Relaxed structures from a DFT study of these cases, among others:
- the reaction LaBr2* + F* + SiBr4(g) → LaBr3* + SiFBr3(g) at a top La atom (originally bonded to 9 F) on LaF3(0001)
- the etch reaction LaF3(s) + 3 HBr(g) → LaBr3(g) + 3 HF(g) of bulk LaF3 (P-3c1)
- the reaction La* + 3 F* + 3 SiBr4(g) → La vacancy + LaBr3(g) + 3 SiFBr3(g) at a top La atom (originally bonded to 9 F) on LaF3(0001)
- a top La atom (originally bonded to 9 F) carrying 2 Br (the surface has 2 F fewer) on LaF3(0001)
- a top La atom (originally bonded to 9 F) carrying 3 Br (the surface has 3 F fewer) on LaF3(0001)
- the reaction La* + 3 F* + 3 HBr(g) → La vacancy + LaBr3(g) + 3 HF(g) at a top La atom (originally bonded to 9 F) on LaF3(0001)
- the reaction LaBr2* + F* + HBr(g) → LaBr3* + HF(g) at a top La atom (originally bonded to 9 F) on LaF3(0001)
- the reaction LaBr3* → La vacancy + LaBr3(g) at a top La atom (originally bonded to 9 F) on LaF3(0001)

They can include metastable forms and reference structures, such as a clean host or a free molecule. Learned potentials proposed many of the starting structures, and made any amorphous part.

A slab (78 F and 26 La atoms), relaxed in r2SCAN+rVV10 with the first 24 atoms held:
104
Lattice="12.3864 0 0 6.1932 10.727 0 0 0 30" pbc="T T F"
F 9.851 0.834 6.003
F 6.738 0.966 6.004
F 1.99 1.778 6.003
F 3.66 4.408 6.004
F 12.938 4.535 6
F 8.18 5.353 6.004
F 9.845 7.982 6
F 6.738 8.114 6.003
F 14.376 8.937 6
F 10.323 3.577 6.57
F 16.513 7.152 6.57
F 10.322 10.725 6.57
F 0 0 7.025
F 6.193 3.575 7.03
F 12.386 7.151 7.018
La 8.314 2.275 7.205
La 4.007 2.389 7.205
La 12.455 2.486 7.204
La 14.505 5.848 7.205
La 10.198 5.968 7.205
La 6.259 6.062 7.205
La 8.312 9.424 7.204
La 16.392 9.543 7.204
La 12.455 9.638 7.205
F 8.264 0.002 8.023
F 2.068 3.573 8.008
F 8.248 7.151 8.012
F 2.253 0.921 8.421
F 5.842 1.155 8.419
F 10.467 1.527 8.429
F 8.475 4.486 8.415
F 12.033 4.737 8.403
F 4.275 5.117 8.419
F 14.658 8.056 8.401
F 5.829 8.29 8.398
F 10.475 8.614 8.375
F 8.068 2.208 9.621
F 12.675 2.421 9.631
F 4.036 2.673 9.622
F 14.321 5.697 9.602
F 6.476 5.917 9.613
F 10.164 6.185 9.599
F 8.102 9.268 9.585
F 12.647 9.511 9.616
F 16.408 9.769 9.593
F 10.306 10.682 10.192
F 10.311 3.589 10.412
F 16.508 7.16 10.369
La 10.279 1.207 10.83
La 12.4 4.723 10.82
F 12.402 7.162 10.78
La 6.174 8.314 10.795
La 10.298 8.36 10.767
La 14.499 8.367 10.808
F 0.029 0.011 10.879
La 6.104 1.147 10.881
La 2.156 1.228 10.867
La 4.102 4.813 10.883
La 8.292 4.792 10.856
F 6.18 3.582 11.087
F 8.234 0.029 11.177
F 2.085 3.571 11.343
F 8.263 7.177 11.284
F 4.156 1.797 12.035
F 10.469 5.78 12.046
F 5.932 6.112 12.047
F 16.659 9.345 12.047
F 8.557 9.778 12.017
F 11.989 2.406 12.093
F 8.459 2.594 12.099
F 14.599 6.179 12.056
F 11.939 9.631 12.096
F 14.35 8.99 13.118
F 12.727 4.576 13.21
F 6.472 8.468 13.237
F 4.131 4.641 13.283
F 8.102 5.132 13.302
F 10.097 8.241 13.316
F 10.149 0.894 13.369
F 6.598 1.02 13.424
F 1.6 1.107 13.386
F 16.407 7.213 13.657
F 12.52 7.07 13.781
F 10.181 3.699 13.884
La 8.231 9.63 14.325
La 8.321 2.295 14.439
La 10.371 6.082 14.404
La 12.211 2.509 14.484
La 14.579 5.708 14.452
La 6.019 6.025 14.456
La 12.397 9.365 14.456
La 16.389 9.389 14.48
F 10.301 10.445 14.933
F 12.319 0.002 15.036
F 8.238 7.236 15.052
F 14.179 3.491 15.199
F 14.378 10.709 15.279
F 6.998 3.973 15.378
F 14.499 7.977 15.452
F 11.847 4.792 15.637
F 5.569 8.074 15.65
F 10.242 1.949 15.787
F 4.14 5.57 15.766
F 11.097 7.902 15.784

A slab (78 F and 26 La atoms), relaxed in r2SCAN+rVV10 with the first 24 atoms held:
104
Lattice="12.3864 0 0 6.1932 10.727 0 0 0 30" pbc="T T F"
F 9.851 0.834 6.003
F 6.738 0.966 6.004
F 1.99 1.778 6.003
F 3.66 4.408 6.004
F 12.938 4.535 6
F 8.18 5.353 6.004
F 9.845 7.982 6
F 6.738 8.114 6.003
F 14.376 8.937 6
F 10.323 3.577 6.57
F 16.513 7.152 6.57
F 10.322 10.725 6.57
F 0 0 7.025
F 6.193 3.575 7.03
F 12.386 7.151 7.018
La 8.314 2.275 7.205
La 4.007 2.389 7.205
La 12.455 2.486 7.204
La 14.505 5.848 7.205
La 10.198 5.968 7.205
La 6.259 6.062 7.205
La 8.312 9.424 7.204
La 16.392 9.543 7.204
La 12.455 9.638 7.205
F 8.259 0.007 8.046
F 14.439 3.577 8.03
F 8.263 7.15 8.03
F 2.241 0.928 8.403
F 5.884 1.16 8.392
F 10.452 1.509 8.392
F 8.483 4.503 8.406
F 12.035 4.715 8.389
F 4.245 5.119 8.431
F 14.675 8.077 8.381
F 5.864 8.287 8.378
F 10.454 8.624 8.354
F 4.05 2.681 9.567
F 14.218 5.802 9.598
F 6.475 5.89 9.607
F 10.286 6.2 9.649
F 8.119 9.312 9.625
F 12.606 9.405 9.606
F 16.476 9.752 9.582
F 8.079 2.264 9.687
F 12.617 2.355 9.682
F 4.14 0.003 10.122
F 10.311 3.586 10.263
F 4.131 7.102 10.318
La 6.119 1.174 10.836
La 10.358 1.206 10.8
La 12.328 4.778 10.81
La 6.152 8.284 10.776
La 14.507 8.324 10.792
La 10.322 8.428 10.753
La 2.184 1.2 10.86
La 8.285 4.734 10.854
La 4.1 4.76 10.912
F 6.262 10.718 10.885
F 8.246 0.002 11.107
F 6.197 3.573 11.054
F 12.346 7.169 11.066
F 8.289 7.175 11.211
F 14.403 3.584 11.287
F 4.145 1.959 11.947
F 14.742 6.092 12.037
F 16.454 9.198 12.032
F 5.961 6.137 12.075
F 8.821 9.792 12.132
F 11.979 9.836 12.086
F 11.935 2.851 12.212
F 10.2 5.494 12.173
F 8.953 2.466 12.261
F 11.07 0.713 13.111
F 13.888 8.204 13.115
F 6.444 8.93 13.073
F 7.682 4.389 13.246
F 1.637 1.219 13.282
F 6.517 1.353 13.276
F 12.496 5.283 13.328
F 10.506 8.133 13.265
F 4.129 4.649 13.357
F 4.213 7.281 13.741
F 14.791 10.663 13.895
F 8.189 6.854 14.025
La 12.337 2.277 14.449
La 10.468 6.134 14.436
La 14.589 6.144 14.445
La 8.374 9.288 14.441
La 12.605 9.736 14.417
La 6.001 5.765 14.479
La 16.812 9.519 14.465
La 8.254 2.309 14.561
F 10.341 3.783 14.805
F 10.386 10.386 14.846
F 12.426 7.268 15.201
F 0.383 0.008 15.294
F 13.589 4.041 15.337
F 10.336 1.25 15.497
F 6.209 8.01 15.458
F 14.907 8.439 15.479
F 7.155 4.068 15.719
F 4.04 5.69 15.823
F 7.062 0.725 15.856
F 9.654 7.842 15.851
